Relaxed structures: Pmmn Cu3Ge(001) on P63/mmc ZrNi3(10-10)

1 cell of Cu3Ge(001) on 1 of ZrNi3(10-10), with [100] along [0001]; the film is strained by +2.5% and +0.6% in the plane and −1.3% along its normal. The learned potential PET-MAD placed the film on the substrate, for up to three pairs of terminations. DFT then relaxed up to 6 Å on each side of the interface, with the rest of the substrate held and the rest of the film rigid, and the same atoms of each slab alone.

The interface (18 Cu, 6 Ge, 18 Ni and 6 Zr atoms), relaxed in r2SCAN+rVV10:
48
Lattice="4.2634 0 0 0 5.2483 0 0 0 38.4" pbc="T T F"
Ni 1.067 1.227 6.656
Ni 1.065 4.02 6.657
Ni 3.196 0 7.265
Zr 3.199 2.625 7.361
Zr 1.065 0 8.854
Ni 1.066 2.625 8.986
Ni 3.197 1.412 9.688
Ni 3.197 3.836 9.688
Ni 1.066 1.403 11.099
Ni 1.065 3.847 11.1
Ni 3.198 2.624 11.803
Zr 3.198 0 11.904
Zr 1.066 2.624 13.419
Ni 1.066 0 13.521
Ni 3.198 1.224 14.233
Ni 3.198 4.024 14.233
Ni 1.066 1.234 15.631
Ni 1.066 4.014 15.631
Ni 3.197 0 16.344
Zr 3.197 2.624 16.494
Zr 1.066 0 17.889
Ni 1.066 2.624 18.093
Ni 3.197 1.341 18.815
Ni 3.197 3.908 18.815
Cu 1.065 1.333 20.282
Cu 1.065 3.915 20.282
Ge 3.197 2.624 20.853
Cu 3.196 0 20.973
Ge 1.063 0 22.52
Cu 1.062 2.624 22.494
Cu 3.194 1.301 23.196
Cu 3.194 3.947 23.196
Cu 1.063 1.32 24.682
Cu 1.063 3.928 24.682
Cu 3.195 0 25.418
Ge 3.195 2.624 25.374
Ge 1.063 0 26.937
Cu 1.063 2.624 26.892
Cu 3.193 1.319 27.578
Cu 3.193 3.93 27.577
Cu 1.059 1.297 29.128
Cu 1.061 3.952 29.127
Cu 3.19 0 29.701
Ge 3.196 2.624 29.718
Cu 1.066 2.626 31.357
Ge 1.064 0.002 31.511
Cu 3.196 1.306 31.825
Cu 3.197 3.944 31.826

The strained slab of Pmmn Cu3Ge(001) alone (18 Cu and 6 Ge atoms), relaxed in r2SCAN+rVV10:
24
Lattice="4.2634 0 0 0 5.2483 0 0 0 25.6" pbc="T T F"
Cu 1.051 1.319 7.103
Cu 1.051 3.929 7.103
Ge 3.184 2.624 7.42
Cu 3.184 0.001 7.57
Ge 1.063 0 9.191
Cu 1.066 2.624 9.231
Cu 3.197 1.328 9.815
Cu 3.197 3.92 9.814
Cu 1.065 1.308 11.36
Cu 1.065 3.94 11.36
Ge 3.197 2.624 12.021
Cu 3.197 0 12.064
Cu 1.065 2.624 13.538
Ge 1.065 0 13.583
Cu 3.196 1.319 14.225
Cu 3.196 3.93 14.224
Cu 1.062 1.297 15.775
Cu 1.063 3.952 15.773
Cu 3.193 0 16.347
Ge 3.199 2.624 16.364
Cu 1.068 2.626 18.004
Ge 1.067 0.002 18.158
Cu 3.199 1.306 18.472
Cu 3.2 3.943 18.472

The interface (18 Cu, 6 Ge, 18 Ni and 6 Zr atoms), relaxed in r2SCAN+rVV10:
48
Lattice="4.2634 0 0 0 5.2483 0 0 0 38.4" pbc="T T F"
Ni 1.067 1.227 6.565
Ni 1.065 4.02 6.565
Ni 3.196 0 7.174
Zr 3.199 2.625 7.27
Zr 1.065 0 8.763
Ni 1.066 2.625 8.895
Ni 3.197 1.412 9.597
Ni 3.197 3.836 9.596
Ni 1.066 1.403 11.008
Ni 1.065 3.847 11.009
Ni 3.198 2.624 11.711
Zr 3.198 0 11.813
Zr 1.066 2.624 13.328
Ni 1.066 0 13.429
Ni 3.197 1.227 14.142
Ni 3.197 4.021 14.143
Ni 1.065 4.019 15.542
Ni 1.065 1.237 15.551
Ni 3.196 5.243 16.241
Zr 3.196 2.621 16.416
Zr 1.064 5.246 17.795
Ni 1.064 2.598 18.027
Ni 3.196 1.339 18.719
Ni 3.196 3.878 18.767
Cu 1.063 1.256 20.207
Ge 1.063 3.774 20.186
Cu 3.194 2.534 20.903
Cu 3.194 5.193 20.893
Cu 1.062 2.557 22.4
Cu 1.062 5.169 22.371
Ge 3.192 1.221 23.054
Cu 3.194 3.865 23.117
Cu 1.055 1.244 24.606
Ge 1.057 3.867 24.633
Cu 3.187 2.56 25.349
Cu 3.186 5.178 25.35
Cu 1.056 2.553 26.815
Cu 1.054 5.186 26.817
Ge 3.188 1.245 27.469
Cu 3.188 3.869 27.546
Cu 1.053 1.249 29.022
Ge 1.056 3.872 29.064
Cu 3.187 2.531 29.692
Cu 3.185 5.212 29.693
Cu 1.056 2.538 31.248
Cu 1.054 5.207 31.246
Cu 3.187 3.87 31.793
Ge 3.187 1.246 31.902

The strained slab of Pmmn Cu3Ge(001) alone (18 Cu and 6 Ge atoms), relaxed in r2SCAN+rVV10:
24
Lattice="4.2634 0 0 0 5.2483 0 0 0 25.6" pbc="T T F"
Ge 1.047 3.856 6.95
Cu 1.047 1.232 7.061
Cu 3.178 2.586 7.603
Cu 3.178 5.127 7.603
Cu 1.047 2.569 9.155
Cu 1.047 5.142 9.155
Ge 3.179 1.232 9.734
Cu 3.179 3.856 9.849
Cu 1.047 1.231 11.33
Ge 1.047 3.856 11.394
Cu 3.179 2.546 12.067
Cu 3.178 5.164 12.069
Cu 1.048 2.539 13.533
Cu 1.046 5.171 13.536
Ge 3.18 1.231 14.187
Cu 3.179 3.855 14.264
Cu 1.045 1.235 15.74
Ge 1.048 3.858 15.782
Cu 3.178 2.517 16.411
Cu 3.177 5.198 16.412
Cu 1.048 2.523 17.966
Cu 1.046 5.192 17.964
Cu 3.179 3.856 18.511
Ge 3.179 1.232 18.62

The interface (18 Cu, 6 Ge, 18 Ni and 6 Zr atoms), relaxed in r2SCAN+rVV10:
48
Lattice="4.2634 0 0 0 5.2483 0 0 0 38.4" pbc="T T F"
Zr 1.069 2.626 6.577
Ni 1.065 0 6.741
Ni 3.2 1.2 7.291
Ni 3.198 4.05 7.292
Ni 1.068 1.252 8.761
Ni 1.068 3.999 8.76
Ni 3.198 0.001 9.464
Zr 3.199 2.626 9.491
Zr 1.066 0 11.07
Ni 1.066 2.625 11.147
Ni 3.198 1.4 11.853
Ni 3.198 3.848 11.853
Ni 1.066 1.4 13.267
Ni 1.066 3.848 13.267
Ni 3.198 2.624 13.97
Zr 3.198 0 14.057
Zr 1.067 2.625 15.607
Ni 1.067 0.001 15.688
Ni 3.2 1.196 16.394
Ni 3.2 4.054 16.394
Ni 1.069 1.214 17.837
Ni 1.069 4.036 17.838
Zr 3.201 2.625 18.454
Ni 3.201 0.001 18.668
Ge 1.07 0.005 19.994
Cu 1.07 2.629 20.179
Cu 3.202 1.283 20.903
Cu 3.202 3.972 20.902
Cu 1.071 1.293 22.319
Cu 1.071 3.97 22.317
Ge 3.203 2.63 22.987
Cu 3.203 0.006 23.124
Ge 1.071 0.007 24.611
Cu 1.071 2.631 24.554
Cu 3.202 1.315 25.321
Cu 3.204 3.945 25.319
Cu 1.07 1.322 26.788
Cu 1.072 3.938 26.785
Ge 3.204 2.63 27.439
Cu 3.204 0.006 27.516
Ge 1.073 0.008 29.034
Cu 1.069 2.634 28.992
Cu 3.201 1.348 29.664
Cu 3.203 3.916 29.663
Cu 1.071 1.343 31.216
Cu 1.072 3.923 31.218
Cu 3.203 0.007 31.764
Ge 3.203 2.632 31.872
